Relaxed surfaces of Mg2SeS (R3m)

Miller indices refer to the conventional cell with roughly a = 4.1 Å, c = 20.1 Å. A slab's termination, or an adsorbate's site, needn't be the most stable one. Unless it was free, the lattice is the bulk crystal's, which may come from another functional.

A (11-20) slab (14 Mg, 7 S and 7 Se atoms), relaxed in r2SCAN+rVV10:
28
Lattice="7.086 0 0 2.362 6.6859 0 0 0 26.5932" pbc="T T F"
Se 4.786 5.793 6.893
S 7.067 2.427 7.21
Mg 0.223 0.099 7.446
Mg 4.958 3.417 7.625
Mg 5.843 6.639 9.051
Mg 1.134 3.143 9.206
Se 8.212 5.706 9.18
S 3.491 2.398 9.265
Se 4.697 5.724 11.186
Mg 9.397 6.628 11.248
S 7.036 2.39 11.268
Mg 4.681 3.149 11.299
S 3.48 2.378 13.297
Mg 1.129 3.142 13.297
Se 8.218 5.706 13.297
Mg 5.839 6.613 13.297
S 7.036 2.39 15.325
Mg 4.681 3.149 15.294
Mg 9.397 6.628 15.345
Se 4.697 5.724 15.407
S 3.491 2.398 17.328
Mg 1.134 3.143 17.387
Se 8.212 5.706 17.413
Mg 5.843 6.639 17.542
Mg 4.958 3.417 18.968
Mg 0.223 0.099 19.147
S 7.067 2.427 19.384
Se 4.786 5.793 19.7

A (01-18) slab (14 Mg, 7 S and 7 Se atoms), relaxed in r2SCAN+rVV10 with the first 12 atoms held:
28
Lattice="4.0911 0 0 0 11.5743 0 0 0 26.7186" pbc="T T F"
Se 2.046 4.29 11.3
S 2.046 10.092 11.322
Mg 0 11.491 11.253
Mg 0 5.788 11.372
Se 0 1.398 13.347
Mg 2.046 8.598 13.3
Mg 2.046 2.896 13.419
S 0 7.2 13.368
Mg 0 5.706 15.346
S 2.046 4.308 15.415
Se 2.046 10.08 15.393
Mg 0 0.003 15.465
Se 2.046 10.069 7.021
S 2.046 4.149 7.215
Mg 0 11.338 7.545
Mg 0 5.282 7.632
Mg 2.046 2.776 9.201
Mg 2.046 8.762 9.214
S 0 1.403 9.301
Se 0 7.229 9.251
S 0 1.484 17.394
Mg 2.046 2.854 17.444
Se 0 7.17 17.486
Mg 2.046 8.71 17.588
Mg 0 11.323 19.079
Mg 0 5.325 19.196
S 2.046 10.198 19.493
Se 2.046 4.038 19.704
